Relaxed structures: P63/mmc La(0001) on P21/c MoO2(10-1)

9 cells of La(0001) on 4 of MoO2(10-1), with [2-1-10] along [101]; the film is strained by −0.1% and −1.0% in the plane and +0.8% along its normal. The learned potential PET-MAD placed the film on the substrate, for up to three pairs of terminations. DFT then relaxed up to 6 Å on each side of the interface, with the rest of the substrate held and the rest of the film rigid, and the same atoms of each slab alone.

The interface (La36Mo40O80), relaxed in r2SCAN+rVV10:
156
Lattice="0 11.1374 0 -9.7303 -5.5687 0 0 0 35.84" pbc="T T F"
O -7.228 -1.689 6.793
O -7.228 3.88 6.793
O -2.363 3.88 6.793
O -2.363 9.448 6.793
O -6.726 1.195 7.092
O -1.861 1.195 7.092
O -6.726 6.764 7.092
O -1.861 6.764 7.092
Mo -7.285 -0.331 8.112
Mo -2.42 -0.331 8.112
Mo -7.285 5.237 8.112
Mo -2.42 5.237 8.112
Mo -7.229 -2.923 8.258
Mo -7.229 2.646 8.258
Mo -2.364 2.646 8.258
Mo -2.364 8.215 8.258
O -8.385 -4.403 8.985
O -8.385 1.166 8.985
O -3.52 1.166 8.985
O -3.52 6.735 8.985
O -8.429 -1.586 9.148
O -3.564 -1.586 9.148
O -8.429 3.983 9.148
O -3.564 3.983 9.148
O -5.944 -0.245 9.409
O -1.079 -0.244 9.409
O -5.944 5.324 9.409
O -1.079 5.324 9.409
O -5.864 -2.936 9.534
O -5.864 2.633 9.534
O -0.999 2.633 9.534
O -0.999 8.202 9.534
Mo -9.72 -4.528 10.519
Mo -9.72 1.041 10.519
Mo -4.855 1.041 10.519
Mo -4.855 6.609 10.519
Mo -4.906 -1.433 10.64
Mo -4.906 4.136 10.64
Mo -0.041 4.136 10.64
Mo -0.041 9.704 10.64
O -8.761 -3.008 11.499
O -8.761 2.561 11.499
O -3.896 2.561 11.499
O -3.896 8.13 11.499
O -8.648 -0.145 11.658
O -3.783 -0.145 11.658
O -8.648 5.424 11.658
O -3.783 5.424 11.658
O -6.242 1.197 11.837
O -1.377 1.197 11.837
O -6.242 6.765 11.837
O -1.377 6.765 11.837
O -6.33 -1.52 11.995
O -6.33 4.048 11.995
O -1.464 4.048 11.995
O -1.464 9.617 11.995
Mo -7.336 -3.097 12.898
Mo -7.336 2.472 12.898
Mo -2.471 2.472 12.898
Mo -2.471 8.04 12.898
Mo -7.26 0.005 13.062
Mo -2.395 0.005 13.062
Mo -7.26 5.574 13.062
Mo -2.395 5.574 13.062
O -8.29 -1.583 13.922
O -3.398 -1.564 13.975
O -8.263 3.992 13.966
O -3.399 3.991 13.958
O -8.383 -4.283 14.09
O -8.394 1.298 14.083
O -3.513 1.284 14.107
O -3.475 6.857 14.112
O -5.909 -2.915 14.252
O -5.936 2.615 14.273
O -1.094 2.629 14.265
O -1.091 8.203 14.276
O -5.789 5.501 14.387
O -0.991 5.493 14.414
O -5.854 -0.071 14.451
O -0.98 -0.084 14.455
Mo -9.7 -1.639 15.274
Mo -9.691 3.893 15.332
Mo -4.811 3.914 15.317
Mo -4.835 -1.639 15.359
Mo -0.033 1.452 15.436
Mo -4.855 7.03 15.437
Mo -4.887 1.444 15.478
Mo -0.061 7.011 15.454
O -8.828 -0.113 16.27
O -8.825 5.425 16.37
O -4.013 5.432 16.434
O -8.693 -2.808 16.498
O -3.925 -0.081 16.464
O -6.354 4.129 16.535
O -8.699 2.626 16.598
O -3.819 2.677 16.583
O -3.839 8.286 16.617
O -6.282 -1.508 16.695
O -1.399 4.15 16.732
O -6.298 6.968 16.756
O -1.355 9.569 16.757
O -1.283 1.345 17.046
O -1.456 6.891 17.023
O -6.176 1.395 17.117
Mo -7.311 5.522 17.61
Mo -2.364 -0.286 17.773
Mo -7.303 -2.788 17.866
Mo -2.35 2.948 17.915
Mo -7.277 3.068 17.854
Mo -2.627 5.365 17.916
Mo -2.437 8.447 17.989
Mo -6.979 -0.32 18.107
La -9.664 -0.274 18.46
O -3.608 -1.23 19.018
O -8.419 4.439 18.963
O -3.75 3.894 19.074
O -3.705 6.889 19.07
O -7.785 1.345 19.164
O -6.933 6.783 19.231
O -2.673 1.346 19.276
La -9.617 -4.411 19.388
La -5.086 1.473 19.412
O -7.837 -1.647 19.61
La -5.296 -2.497 19.867
La -5.455 5.059 20.073
La -8.876 2.889 20.55
La -2.314 -0.573 20.922
La -2.159 3.416 20.876
La -2.407 6.83 21.032
La -7.834 -0.896 21.843
La -7.351 6.279 23.29
La -4.115 0.791 23.519
La -4.087 4.536 23.515
La -4.338 8.372 23.546
La -0.678 2.476 23.604
La -6.973 2.818 23.591
La -0.755 6.359 23.64
La -0.723 9.933 23.638
La -8.237 -2.971 26.524
La -4.994 -1.115 26.524
La -8.237 0.741 26.524
La -1.75 0.741 26.524
La -4.994 2.597 26.524
La -8.237 4.454 26.524
La -1.75 4.454 26.524
La -4.994 6.31 26.524
La -1.75 8.166 26.524
La -9.3 -4.823 29.299
La -6.057 -2.966 29.299
La -9.3 -1.11 29.299
La -2.813 -1.11 29.299
La -6.057 0.746 29.299
La -9.3 2.602 29.299
La -2.813 2.602 29.299
La -6.057 4.458 29.299
La -2.813 6.315 29.299

The strained slab of P63/mmc La(0001) alone (La36), relaxed in r2SCAN+rVV10:
36
Lattice="0 11.1374 0 -9.7303 -5.5687 0 0 0 21.6" pbc="T T F"
La -7.223 -1.261 6.398
La -3.978 0.575 6.412
La -7.234 2.429 6.417
La -0.747 2.43 6.419
La -3.979 4.307 6.399
La -7.223 6.144 6.413
La -0.734 6.144 6.414
La -3.991 7.999 6.418
La -0.737 9.875 6.397
La -8.286 -3.37 9.197
La -5.063 -1.508 9.246
La -8.316 0.336 9.226
La -1.831 0.337 9.227
La -5.043 2.199 9.196
La -8.307 4.058 9.245
La -1.819 4.059 9.246
La -5.074 5.906 9.225
La -1.799 7.767 9.197
La -9.469 -4.915 12.317
La -6.225 -3.059 12.317
La -9.469 -1.203 12.317
La -2.982 -1.203 12.317
La -6.225 0.654 12.317
La -9.469 2.51 12.317
La -2.982 2.51 12.317
La -6.225 4.366 12.317
La -2.982 6.222 12.317
La -7.288 -1.198 15.092
La -4.045 0.658 15.092
La -7.288 2.515 15.092
La -0.801 2.515 15.092
La -4.045 4.371 15.092
La -7.288 6.227 15.092
La -0.801 6.227 15.092
La -4.045 8.083 15.092
La -0.801 9.94 15.092
